Relaxed structures from a DFT study of cyclo[CCCCH(O)CH] adsorbed on Ru(10-15)

They can include metastable forms and reference structures, such as a clean host or a free molecule. Learned potentials proposed many of the starting structures, and made any amorphous part.

A slab (C5H2ORu80), relaxed in rev-vdW-DF2 with the first 40 atoms held:
88
Lattice="12.5651 0 0 -1.1695 10.7792 0 0 0 22.5" pbc="T T F"
Ru 6.883 0.747 6
Ru 6.591 3.442 6
Ru 6.299 6.136 6
Ru 6.006 8.831 6
Ru 0.308 0.034 6.134
Ru 0.016 2.728 6.134
Ru -0.276 5.423 6.134
Ru -0.569 8.118 6.134
Ru 4.544 1.856 6.804
Ru 4.252 4.551 6.804
Ru 3.96 7.246 6.804
Ru 3.667 9.941 6.804
Ru 10.535 1.143 6.937
Ru 10.242 3.838 6.937
Ru 9.95 6.533 6.937
Ru 9.657 9.227 6.937
Ru 2.498 0.271 7.607
Ru 2.205 2.966 7.607
Ru 1.913 5.661 7.607
Ru 1.621 8.355 7.607
Ru 8.196 2.252 7.741
Ru 7.903 4.947 7.741
Ru 7.611 7.642 7.741
Ru 7.318 10.337 7.741
Ru 0.159 1.381 8.411
Ru -0.134 4.075 8.411
Ru -0.426 6.77 8.411
Ru -0.718 9.465 8.411
Ru 6.149 0.667 8.544
Ru 5.857 3.362 8.544
Ru 5.564 6.057 8.544
Ru 5.272 8.752 8.544
Ru 10.385 2.49 9.214
Ru 10.092 5.185 9.214
Ru 9.8 7.88 9.214
Ru 9.508 10.574 9.214
Ru 3.81 1.777 9.348
Ru 3.518 4.471 9.348
Ru 3.225 7.166 9.348
Ru 2.933 9.861 9.348
Ru 8.322 0.904 9.993
Ru 8.059 3.599 10.018
Ru 7.782 6.306 10.041
Ru 7.457 8.973 10.013
Ru 1.763 0.191 10.114
Ru 1.478 2.894 10.114
Ru 1.172 5.583 10.123
Ru 0.892 8.265 10.109
Ru 5.999 2.021 10.809
Ru 5.708 4.718 10.801
Ru 5.402 7.394 10.77
Ru 5.13 10.106 10.805
Ru 11.976 1.313 10.942
Ru 11.114 9.393 10.924
Ru 11.674 3.972 10.964
Ru 11.385 6.692 10.967
Ru 3.916 0.442 11.625
Ru 3.64 3.122 11.637
Ru 3.343 5.819 11.642
Ru 3.05 8.504 11.634
Ru 9.34 5.077 11.744
Ru 8.798 10.452 11.681
Ru 9.621 2.416 11.767
Ru 9.01 7.795 11.869
Ru 1.599 1.561 12.328
Ru 1.304 4.25 12.335
Ru 0.988 6.926 12.344
Ru 0.743 9.569 12.326
Ru 7.237 3.556 12.48
Ru 6.948 6.209 12.478
Ru 6.649 8.963 12.54
Ru 7.481 0.838 12.597
Ru 11.623 5.322 13.106
Ru 11.288 8.091 13.112
Ru 11.158 10.746 13.086
Ru 5.286 1.956 13.239
Ru 11.866 2.609 13.174
Ru 5.004 4.648 13.235
Ru 4.727 7.347 13.221
Ru 4.354 10.03 13.236
C 9.484 0.829 13.361
C 7.91 10.2 13.616
O 9.452 8.345 14.014
C 10.733 1.122 14.096
C 8.899 9.573 14.608
C 9.932 10.692 14.824
H 8.415 9.246 15.545
H 10.545 10.698 15.73

A slab (C5H2ORu80), relaxed in rev-vdW-DF2 with the first 40 atoms held:
88
Lattice="12.5651 0 0 -1.1695 10.7792 0 0 0 22.5" pbc="T T F"
Ru 6.883 0.747 6
Ru 6.591 3.442 6
Ru 6.299 6.136 6
Ru 6.006 8.831 6
Ru 0.308 0.034 6.134
Ru 0.016 2.728 6.134
Ru -0.276 5.423 6.134
Ru -0.569 8.118 6.134
Ru 4.544 1.856 6.804
Ru 4.252 4.551 6.804
Ru 3.96 7.246 6.804
Ru 3.667 9.941 6.804
Ru 10.535 1.143 6.937
Ru 10.242 3.838 6.937
Ru 9.95 6.533 6.937
Ru 9.657 9.227 6.937
Ru 2.498 0.271 7.607
Ru 2.205 2.966 7.607
Ru 1.913 5.661 7.607
Ru 1.621 8.355 7.607
Ru 8.196 2.252 7.741
Ru 7.903 4.947 7.741
Ru 7.611 7.642 7.741
Ru 7.318 10.337 7.741
Ru 0.159 1.381 8.411
Ru -0.134 4.075 8.411
Ru -0.426 6.77 8.411
Ru -0.718 9.465 8.411
Ru 6.149 0.667 8.544
Ru 5.857 3.362 8.544
Ru 5.564 6.057 8.544
Ru 5.272 8.752 8.544
Ru 10.385 2.49 9.214
Ru 10.092 5.185 9.214
Ru 9.8 7.88 9.214
Ru 9.508 10.574 9.214
Ru 3.81 1.777 9.348
Ru 3.518 4.471 9.348
Ru 3.225 7.166 9.348
Ru 2.933 9.861 9.348
Ru 8.336 0.895 10.006
Ru 8.037 3.593 10.013
Ru 7.741 6.287 9.995
Ru 7.474 8.984 10.02
Ru 1.763 0.199 10.125
Ru 1.479 2.88 10.116
Ru 1.18 5.579 10.12
Ru 0.892 8.286 10.111
Ru 5.983 2.01 10.777
Ru 5.724 4.711 10.809
Ru 5.419 7.411 10.811
Ru 5.128 10.105 10.799
Ru 11.693 3.994 10.948
Ru 11.388 6.707 10.942
Ru 11.972 1.319 10.978
Ru 11.089 9.37 10.959
Ru 3.929 0.438 11.648
Ru 3.643 3.119 11.641
Ru 3.334 5.827 11.638
Ru 3.055 8.513 11.643
Ru 9.634 2.381 11.69
Ru 9.384 5.042 11.709
Ru 9.041 7.802 11.748
Ru 8.752 10.48 11.732
Ru 1.567 1.538 12.346
Ru 1.305 4.199 12.332
Ru 1.012 6.946 12.326
Ru 0.727 9.652 12.328
Ru 7.551 0.839 12.465
Ru 6.66 8.949 12.482
Ru 7.301 3.561 12.58
Ru 6.918 6.231 12.587
Ru 11.731 5.393 13.101
Ru 11.041 10.707 13.112
Ru 5.333 1.96 13.226
Ru 11.766 2.727 13.176
Ru 4.975 4.647 13.235
Ru 4.709 7.345 13.241
Ru 11.268 8.032 13.158
Ru 4.432 10.041 13.232
C 8.868 6.148 13.409
C 8.632 4.711 13.691
C 10.104 6.603 14.093
O 10.397 3.1 14.53
C 9.643 4.279 14.806
C 10.563 5.506 14.905
H 9.088 4.077 15.743
H 11.239 5.606 15.759

A slab (C5H2ORu80), relaxed in rev-vdW-DF2 with the first 40 atoms held:
88
Lattice="12.5651 0 0 -1.1695 10.7792 0 0 0 22.5" pbc="T T F"
Ru 6.883 0.747 6
Ru 6.591 3.442 6
Ru 6.299 6.136 6
Ru 6.006 8.831 6
Ru 0.308 0.034 6.134
Ru 0.016 2.728 6.134
Ru -0.276 5.423 6.134
Ru -0.569 8.118 6.134
Ru 4.544 1.856 6.804
Ru 4.252 4.551 6.804
Ru 3.96 7.246 6.804
Ru 3.667 9.941 6.804
Ru 10.535 1.143 6.937
Ru 10.242 3.838 6.937
Ru 9.95 6.533 6.937
Ru 9.657 9.227 6.937
Ru 2.498 0.271 7.607
Ru 2.205 2.966 7.607
Ru 1.913 5.661 7.607
Ru 1.621 8.355 7.607
Ru 8.196 2.252 7.741
Ru 7.903 4.947 7.741
Ru 7.611 7.642 7.741
Ru 7.318 10.337 7.741
Ru 0.159 1.381 8.411
Ru -0.134 4.075 8.411
Ru -0.426 6.77 8.411
Ru -0.718 9.465 8.411
Ru 6.149 0.667 8.544
Ru 5.857 3.362 8.544
Ru 5.564 6.057 8.544
Ru 5.272 8.752 8.544
Ru 10.385 2.49 9.214
Ru 10.092 5.185 9.214
Ru 9.8 7.88 9.214
Ru 9.508 10.574 9.214
Ru 3.81 1.777 9.348
Ru 3.518 4.471 9.348
Ru 3.225 7.166 9.348
Ru 2.933 9.861 9.348
Ru 8.327 0.91 10.013
Ru 8.043 3.609 10.005
Ru 7.764 6.302 10.02
Ru 7.449 8.993 9.994
Ru 1.765 0.192 10.122
Ru 1.477 2.892 10.114
Ru 1.179 5.572 10.126
Ru 0.894 8.269 10.11
Ru 5.982 2.015 10.776
Ru 5.713 4.706 10.798
Ru 5.42 7.396 10.813
Ru 5.139 10.103 10.809
Ru 11.986 1.301 10.947
Ru 11.1 9.364 10.943
Ru 11.683 3.975 10.979
Ru 11.378 6.699 10.959
Ru 3.932 0.425 11.636
Ru 3.342 5.816 11.639
Ru 3.053 8.499 11.641
Ru 9.627 2.436 11.691
Ru 3.64 3.113 11.654
Ru 9.335 5.115 11.732
Ru 9.042 7.792 11.747
Ru 8.785 10.561 11.709
Ru 1.592 1.563 12.332
Ru 1.279 4.222 12.345
Ru 1.023 6.897 12.329
Ru 0.72 9.6 12.328
Ru 7.264 3.497 12.465
Ru 6.96 6.163 12.482
Ru 7.602 0.784 12.577
Ru 6.633 8.874 12.587
Ru 11.618 5.383 13.111
Ru 11.152 10.72 13.102
Ru 5.334 1.924 13.224
Ru 11.784 2.553 13.176
Ru 5.019 4.62 13.232
Ru 4.715 7.31 13.243
Ru 11.267 8.045 13.157
Ru 4.396 10.008 13.237
C 8.517 9.373 13.412
C 7.982 10.727 13.691
C 9.821 9.191 14.094
O 10.533 1.896 14.535
C 10.045 0.584 14.808
C 10.036 10.361 14.908
H 9.457 0.663 15.744
H 10.72 10.408 15.76
